Relaxed structures from a DFT study of the gas-phase ligand exchange Zn(C2H5)2 + BH3 → ZnH(C2H5) + BH2CH2CH3

They can include metastable forms and fragments. Learned potentials proposed many of the starting structures.

The products' complex (1 B, 4 C, 13 H and 1 Zn atoms, singlet), relaxed in ωB97X-D3(BJ):
19
pbc="F F F"
Zn -0.338 0.809 -0.794
C -1.775 -0.734 1.397
H -2.307 -1.693 1.274
H -2.143 -0.31 2.347
C -0.269 -1.003 1.513
H 0.298 -0.068 1.685
H 0.132 -1.472 0.594
H -0.008 -1.679 2.344
C 1.414 1.173 -1.562
H 1.31 1.238 -2.659
H 1.743 2.174 -1.231
C 2.47 0.12 -1.193
H 2.189 -0.886 -1.547
H 3.454 0.353 -1.634
H 2.614 0.046 -0.102
B -2.161 0.251 0.184
H -3.307 0.551 -0.029
H -1.563 1.39 0.348
H -1.753 -0.262 -0.933
